Relaxed structures: Fm-3m Pt(100) on Pm-3m LuMg(100)

9 cells of Pt(100) on 5 of LuMg(100), with [01-1] along [012]; the film is strained by −0.6% and −0.6% in the plane and +1.1% along its normal. The learned potential PET-MAD placed the film on the substrate, for up to three pairs of terminations. DFT then relaxed up to 6 Å on each side of the interface, with the rest of the substrate held and the rest of the film rigid, and the same atoms of each slab alone.

The strained slab of Fm-3m Pt(100) alone (Pt54), relaxed in r2SCAN+rVV10:
54
Lattice="3.7097 7.4193 0 -7.4193 3.7097 0 0 0 23.04" pbc="T T F"
Pt -1.146 3.375 6.621
Pt -3.619 4.611 6.621
Pt -6.092 5.848 6.621
Pt 0.091 5.848 6.621
Pt -2.382 7.084 6.621
Pt -4.855 8.321 6.621
Pt 1.327 8.321 6.621
Pt -1.146 9.558 6.621
Pt -3.619 10.794 6.621
Pt -0.527 1.52 8.568
Pt -3.001 2.756 8.568
Pt -5.474 3.993 8.568
Pt 0.709 3.993 8.568
Pt -1.764 5.23 8.568
Pt -4.237 6.466 8.568
Pt 1.946 6.466 8.568
Pt -0.527 7.703 8.568
Pt -3 8.939 8.568
Pt -1.147 3.374 10.537
Pt -3.62 4.611 10.537
Pt -6.093 5.847 10.538
Pt 0.09 5.847 10.537
Pt -2.383 7.083 10.537
Pt -4.856 8.32 10.537
Pt 1.327 8.32 10.538
Pt -1.147 9.557 10.538
Pt -3.62 10.793 10.538
Pt -0.529 1.518 12.507
Pt -3.002 2.755 12.507
Pt -5.475 3.991 12.507
Pt 0.708 3.991 12.507
Pt -1.766 5.228 12.507
Pt -4.239 6.465 12.507
Pt 1.944 6.465 12.507
Pt -0.529 7.701 12.507
Pt -3.002 8.938 12.507
Pt -1.147 3.373 14.487
Pt -3.62 4.61 14.487
Pt -6.093 5.846 14.487
Pt 0.09 5.846 14.487
Pt -2.383 7.083 14.487
Pt -4.856 8.32 14.487
Pt 1.326 8.32 14.487
Pt -1.147 9.556 14.487
Pt -3.62 10.793 14.487
Pt -0.528 1.52 16.418
Pt -3.001 2.756 16.418
Pt -5.474 3.993 16.418
Pt 0.708 3.993 16.418
Pt -1.765 5.23 16.418
Pt -4.238 6.466 16.418
Pt 1.945 6.466 16.418
Pt -0.528 7.703 16.418
Pt -3.001 8.939 16.418

The interface (Lu20Mg20Pt54), relaxed in r2SCAN+rVV10:
94
Lattice="3.7097 7.4193 0 -7.4193 3.7097 0 0 0 38.4" pbc="T T F"
Lu -7.416 3.712 7.171
Lu -3.706 3.712 7.171
Lu 0.003 3.712 7.171
Lu -3.706 7.422 7.171
Lu 0.003 7.422 7.171
Mg -1.853 1.858 8.995
Mg -5.562 5.568 8.995
Mg -1.853 5.568 8.995
Mg 1.857 5.568 8.995
Mg -1.853 9.277 8.995
Lu -0.003 0.002 10.821
Lu -3.712 3.712 10.821
Lu -0.003 3.712 10.821
Lu -3.712 7.421 10.821
Lu -0.003 7.421 10.821
Mg -1.855 1.855 12.647
Mg -5.564 5.564 12.647
Mg -1.855 5.564 12.647
Mg 1.855 5.564 12.647
Mg -1.855 9.274 12.647
Lu 0 0 14.502
Lu -3.71 3.71 14.502
Lu 0 3.71 14.502
Lu -3.71 7.419 14.502
Lu 0 7.419 14.502
Mg -1.734 5.668 16.43
Mg -1.774 1.711 16.458
Mg -5.685 5.635 16.461
Mg -1.935 9.173 16.473
Mg 1.792 5.667 16.603
Lu -3.688 3.721 17.521
Lu 0.167 3.559 18.621
Lu -3.672 7.654 18.618
Lu -0.309 0.39 19.02
Lu -0.515 7.126 18.995
Mg -2.689 2.035 19.744
Mg -4.908 5.316 19.738
Mg -1.718 9.934 19.686
Mg -2.167 4.743 19.83
Mg 1.75 5.633 19.756
Pt -0.758 2.821 21.112
Pt -2.902 6.716 21.088
Pt -5.525 7.29 21.156
Pt -3.648 9.372 21.21
Pt -0.252 5.507 21.271
Pt 1.754 7.605 21.317
Pt -3.805 3.646 21.471
Pt -6.481 4.474 21.476
Pt -0.841 8.37 21.466
Pt -1.843 4.314 23.353
Pt -4.348 5.546 23.372
Pt 1.836 5.481 23.371
Pt -2.991 1.814 23.489
Pt -5.56 2.949 23.511
Pt 0.586 3.004 23.492
Pt -3.089 7.956 23.507
Pt -0.631 0.526 23.638
Pt -0.618 6.734 23.614
Pt -3.692 3.66 25.434
Pt -4.957 7.337 25.442
Pt -1.243 2.426 25.501
Pt -6.147 4.863 25.487
Pt 0.005 4.855 25.463
Pt -2.495 6.09 25.476
Pt 1.242 7.324 25.511
Pt -1.216 8.603 25.511
Pt -3.713 9.78 25.494
Pt -0.614 0.54 27.453
Pt -3.087 1.776 27.453
Pt -5.561 3.013 27.453
Pt 0.622 3.013 27.453
Pt -1.851 4.249 27.453
Pt -4.324 5.486 27.453
Pt 1.859 5.486 27.453
Pt -0.614 6.722 27.453
Pt -3.088 7.959 27.453
Pt -1.232 2.394 29.433
Pt -3.705 3.631 29.433
Pt -6.179 4.868 29.433
Pt 0.004 4.868 29.433
Pt -2.469 6.104 29.433
Pt -4.942 7.341 29.433
Pt 1.241 7.341 29.433
Pt -1.232 8.577 29.433
Pt -3.705 9.814 29.433
Pt -0.614 0.541 31.364
Pt -3.087 1.778 31.364
Pt -5.56 3.014 31.364
Pt 0.623 3.014 31.364
Pt -1.85 4.251 31.364
Pt -4.323 5.487 31.364
Pt 1.86 5.487 31.364
Pt -0.614 6.724 31.364
Pt -3.087 7.96 31.364
